Relaxed structures: Pm-3m KMgF3(110) on P-4m2 AlGaAs2(100) [zincblende (110)]

1 cell of KMgF3(110) on 1 of AlGaAs2(100), with [001] along [010]; the film is strained by +1.5% and +1.2% in the plane and −0.7% along its normal. The learned potential PET-MAD placed the film on the substrate, for up to three pairs of terminations. DFT then relaxed up to 6 Å on each side of the interface, with the rest of the substrate held and the rest of the film rigid, and the same atoms of each slab alone.

The interface (6 Al, 12 As, 21 F, 6 Ga, 7 K and 7 Mg atoms), relaxed in r2SCAN+rVV10:
59
Lattice="3.9959 0 0 0 5.6719 0 0 0 56" pbc="T T F"
As 1.995 4.082 6.52
Ga 3.993 5.254 7.212
Al 1.998 2.846 8.652
As 3.994 1.431 8.77
As 2.001 4.216 10.724
Ga 0.004 5.653 10.767
As 0 1.421 12.746
Al 1.998 2.836 12.746
Ga 0 0 14.744
As 1.998 4.251 14.744
As 0 1.421 16.742
Al 1.998 2.836 16.742
Ga 0 0 18.74
As 1.998 4.251 18.74
As 0 1.421 20.738
Al 1.998 2.836 20.738
Ga 0 0 22.736
As 1.998 4.251 22.736
As 3.995 1.416 24.742
Al 1.997 2.836 24.732
As 1.997 4.276 26.722
Ga 3.995 0.027 26.771
Al 1.998 2.688 28.551
As 3.995 1.31 28.847
F 2.005 3.579 30.167
K 0.014 5.009 31.438
Mg 2.014 2.311 31.666
F 0.016 2.326 31.81
F 2.013 0.759 32.818
F 2.014 3.702 33.022
Mg 2.014 5.157 34.344
K 0.016 2.33 34.409
F 0.016 5.175 34.369
F 2.014 0.942 35.712
F 2.014 3.77 35.774
F 0.016 2.333 37.145
Mg 2.014 2.333 37.145
K 0.016 5.169 37.145
F 2.014 0.915 38.531
F 2.014 3.751 38.531
K 0.016 2.333 39.918
F 0.016 5.169 39.918
Mg 2.014 5.169 39.918
F 2.014 0.915 41.304
F 2.014 3.751 41.304
F 0.016 2.333 42.691
Mg 2.014 2.333 42.691
K 0.016 5.169 42.691
F 2.014 0.915 44.077
F 2.014 3.751 44.077
K 0.016 2.294 45.452
F 0.016 5.183 45.48
Mg 2.015 5.159 45.483
F 2.013 3.648 46.731
F 2.012 0.784 47.016
Mg 2.014 2.386 48.175
F 0.016 2.118 48.273
K 0.014 5.01 48.432
F 2.01 3.755 49.447

The strained slab of Pm-3m KMgF3(110) alone (21 F, 7 K and 7 Mg atoms), relaxed in r2SCAN+rVV10:
35
Lattice="3.9959 0 0 0 5.6719 0 0 0 33.6" pbc="T T F"
F 2.013 3.829 7.292
K 0.015 5.072 8.262
F 0.015 2.178 8.451
Mg 2.012 2.442 8.539
F 2.012 0.822 9.671
F 2.012 3.676 10.009
F 0.014 5.235 11.228
Mg 2.012 5.218 11.222
K 0.015 2.36 11.264
F 2.012 1.011 12.579
F 2.012 3.851 12.679
F 0.014 2.394 14.023
Mg 2.012 2.394 14.023
K 0.014 5.23 14.023
F 2.012 0.976 15.41
F 2.012 3.812 15.41
K 0.014 2.394 16.796
F 0.014 5.23 16.796
Mg 2.012 5.23 16.796
F 2.012 0.976 18.183
F 2.012 3.812 18.183
F 0.014 2.394 19.569
Mg 2.012 2.394 19.569
K 0.014 5.23 19.569
F 2.012 0.976 20.956
F 2.012 3.812 20.956
K 0.014 2.355 22.331
F 0.014 5.244 22.358
Mg 2.013 5.22 22.361
F 2.011 3.709 23.609
F 2.01 0.845 23.895
Mg 2.012 2.448 25.053
F 0.014 2.179 25.151
K 0.012 5.071 25.311
F 2.009 3.816 26.325

The interface (6 Al, 12 As, 21 F, 6 Ga, 7 K and 7 Mg atoms), relaxed in r2SCAN+rVV10:
59
Lattice="3.9959 0 0 0 5.6719 0 0 0 57.6" pbc="T T F"
As 3.987 1.241 7.283
Al 1.989 2.427 7.94
Ga 0 0.022 9.431
As 1.997 4.26 9.522
As 3.993 1.405 11.497
Al 1.996 2.828 11.522
Ga 0 0 13.508
As 1.998 4.251 13.508
As 0 1.421 15.506
Al 1.998 2.836 15.506
Ga 0 0 17.504
As 1.998 4.251 17.504
As 0 1.421 19.502
Al 1.998 2.836 19.502
Ga 0 0 21.5
As 1.998 4.251 21.5
As 0 1.421 23.498
Al 1.998 2.836 23.498
As 1.995 4.244 25.506
Ga 3.993 5.668 25.488
As 3.991 1.446 27.476
Al 1.993 2.863 27.547
Ga 3.992 5.467 29.242
As 1.994 4.125 29.628
F 3.988 0.78 31.047
K 1.987 2.172 32.267
Mg 3.984 5.183 32.503
F 1.986 5.146 32.621
F 3.984 3.603 33.632
F 3.984 0.868 33.881
Mg 3.984 2.344 35.177
F 1.986 2.362 35.198
K 1.986 5.183 35.24
F 3.984 3.803 36.539
F 3.984 0.96 36.613
K 1.986 2.353 37.978
F 1.986 5.189 37.978
Mg 3.984 5.189 37.978
F 3.984 0.935 39.364
F 3.984 3.771 39.364
F 1.986 2.353 40.751
Mg 3.984 2.353 40.751
K 1.986 5.189 40.751
F 3.984 0.935 42.137
F 3.984 3.771 42.137
K 1.986 2.353 43.524
F 1.986 5.189 43.524
Mg 3.984 5.189 43.524
F 3.984 0.935 44.91
F 3.984 3.771 44.91
Mg 3.985 2.343 46.316
F 1.986 2.367 46.313
K 1.987 5.15 46.285
F 3.983 0.832 47.564
F 3.983 3.64 47.849
Mg 3.984 5.243 49.008
F 1.986 4.974 49.106
K 1.985 2.195 49.265
F 3.981 0.94 50.28
